Relaxed crystal structures

SrBrF (P4/nmm), relaxed in rev-vdW-DF2:
{"group": "P4/nmm", "origin": 2, "cell": {"a": 4.21, "c": 7.328}, "sites": [["Sr", "2c", 0.25, 0.25, 0.1867], ["Br", "2c", 0.25, 0.25, 0.6464], ["F", "2a", 0.75, 0.25, 0]]}

CaBrF (P4/nmm), relaxed in rev-vdW-DF2:
{"group": "P4/nmm", "origin": 2, "cell": {"a": 3.862, "c": 8.062}, "sites": [["Ca", "2c", 0.25, 0.25, 0.1642], ["Br", "2c", 0.25, 0.25, 0.6659], ["F", "2a", 0.75, 0.25, 0]]}

CaClF (P4/nmm), relaxed in rev-vdW-DF2:
{"group": "P4/nmm", "origin": 2, "cell": {"a": 3.867, "c": 6.807}, "sites": [["Ca", "2c", 0.25, 0.25, 0.1958], ["Cl", "2c", 0.25, 0.25, 0.6436], ["F", "2a", 0.75, 0.25, 0]]}

MgClF (P4/nmm), relaxed in rev-vdW-DF2:
{"group": "P4/nmm", "origin": 2, "cell": {"a": 3.441, "c": 7.759}, "sites": [["Mg", "2c", 0.25, 0.25, 0.1554], ["Cl", "2c", 0.25, 0.25, 0.6804], ["F", "2a", 0.75, 0.25, 0]]}

LuOBr (P4/nmm), relaxed in rev-vdW-DF2:
{"group": "P4/nmm", "origin": 2, "cell": {"a": 3.761, "c": 8.367}, "sites": [["Lu", "2c", 0.25, 0.25, 0.1335], ["Br", "2c", 0.25, 0.25, 0.6701], ["O", "2a", 0.75, 0.25, 0]]}

LiCN (P4/nmm), relaxed in rev-vdW-DF2:
{"group": "P4/nmm", "origin": 2, "cell": {"a": 4.094, "c": 4.643}, "sites": [["N", "2c", 0.25, 0.25, 0.1457], ["C", "2c", 0.25, 0.25, 0.4015], ["Li", "2a", 0.75, 0.25, 0]]}
